Relaxed crystal structures

LiPd3H2 (Cmmm), relaxed in r2SCAN:
{"group": "Cmmm", "cell": {"a": 5.559, "b": 8.138, "c": 2.819}, "sites": [["Li", "2a", 0, 0, 0], ["Pd", "2b", 0.5, 0, 0], ["Pd", "4f", 0.25, 0.25, 0.5], ["H", "4i", 0, 0.2722, 0]]}

NaLiPd2 (P-6m2), relaxed in r2SCAN:
{"group": "P-6m2", "cell": {"a": 2.829, "c": 8.861}, "sites": [["Li", "1a", 0, 0, 0], ["Na", "1b", 0, 0, 0.5], ["Pd", "2h", "1/3", "2/3", 0.2296]]}

Na2LiPd3 (R-3m), relaxed in r2SCAN:
{"group": "R-3m", "cell": {"a": 5.357, "c": 12.634}, "sites": [["Li", "3a", 0, 0, 0], ["Na", "6c", 0, 0, 0.3784], ["Pd", "9d", 0.5, 0, 0.5]]}

KLi2Pd3 (P6/mmm), relaxed in r2SCAN:
{"group": "P6/mmm", "cell": {"a": 5.464, "c": 4.156}, "sites": [["K", "1a", 0, 0, 0], ["Li", "2c", "1/3", "2/3", 0], ["Pd", "3g", 0.5, 0, 0.5]]}

LiPd (Fd-3m), relaxed in r2SCAN:
{"group": "Fd-3m", "origin": 2, "cell": {"a": 7.676}, "sites": [["Li", "16d", 0.5, 0.5, 0.5], ["Pd", "16c", 0, 0, 0]]}

LiPd (Fd-3m), relaxed in r2SCAN:
{"group": "Fd-3m", "origin": 1, "cell": {"a": 6.117}, "sites": [["Li", "8b", 0.5, 0.5, 0.5], ["Pd", "8a", 0, 0, 0]]}

NaLi2Pd3 (R3m), relaxed in r2SCAN:
{"group": "R3m", "cell": {"a": 5.288, "c": 12.285}, "sites": [["Li", "3a", 0, 0, 0], ["Na", "3a", 0, 0, 0.378], ["Li", "3a", 0, 0, 0.6189], ["Pd", "9b", 0.4997, 0.5003, 0.5004]]}

KNaLiPd3 (R3m), relaxed in r2SCAN:
{"group": "R3m", "cell": {"a": 5.462, "c": 13.291}, "sites": [["Li", "3a", 0, 0, 0], ["Na", "3a", 0, 0, 0.3804], ["K", "3a", 0, 0, 0.6227], ["Pd", "9b", 0.5004, 0.4996, 0.4985]]}

LiPd (Cmcm), relaxed in r2SCAN:
{"group": "Cmcm", "cell": {"a": 2.744, "b": 9.477, "c": 4.366}, "sites": [["Li", "4c", 0, 0.1496, 0.25], ["Pd", "4c", 0, 0.4124, 0.25]]}
